Relaxed surfaces of Ti8C3N4 (R-3m)

Miller indices refer to the conventional cell with roughly a = 6.0 Å, c = 14.8 Å. A slab's termination, or an adsorbate's site, needn't be the most stable one. Unless it was free, the lattice is the bulk crystal's, which may come from another functional.

A (01-12) slab (9 C, 12 N and 24 Ti atoms), relaxed in r2SCAN with the first 15 atoms held:
45
Lattice="6.0271 0 0 0 6.0452 0 0 0 25.4379" pbc="T T F"
Ti 3.014 3.065 11.618
Ti 0 0.048 11.749
Ti 3.014 0.022 11.667
N 1.507 1.557 11.684
N 4.52 1.557 11.684
Ti 0 3.092 11.7
C 1.507 4.579 11.684
C 4.52 4.579 11.684
N 0 0.054 13.818
N 3.014 0.054 13.818
Ti 1.462 1.518 13.816
Ti 4.565 1.518 13.816
C 0 3.077 13.818
Ti 1.462 4.636 13.82
Ti 4.565 4.636 13.82
Ti 0 0.027 7.442
C 1.496 1.542 7.355
C 4.531 1.542 7.355
N 1.495 4.568 7.393
N 4.532 4.568 7.393
Ti 3.014 0.032 7.499
Ti 0 3.042 7.52
Ti 3.014 3.054 7.51
C 3.014 0.039 9.524
N 0 3.053 9.514
Ti 1.549 1.586 9.573
Ti 4.478 1.586 9.573
N 3.014 3.058 9.556
Ti 1.549 4.527 9.566
Ti 4.478 4.527 9.566
Ti 0 0.07 15.902
Ti 3.014 0.091 15.918
Ti 0 3.061 15.9
C 1.507 1.571 15.957
C 4.52 1.571 15.957
Ti 3.014 3.079 15.951
N 1.509 4.595 15.968
N 4.518 4.595 15.968
Ti 1.568 1.647 17.99
Ti 4.459 1.647 17.99
Ti 1.568 4.534 17.954
Ti 4.459 4.534 17.954
N 3.014 3.095 18.07
C 3.014 0.059 18.188
N 0 3.102 18.162
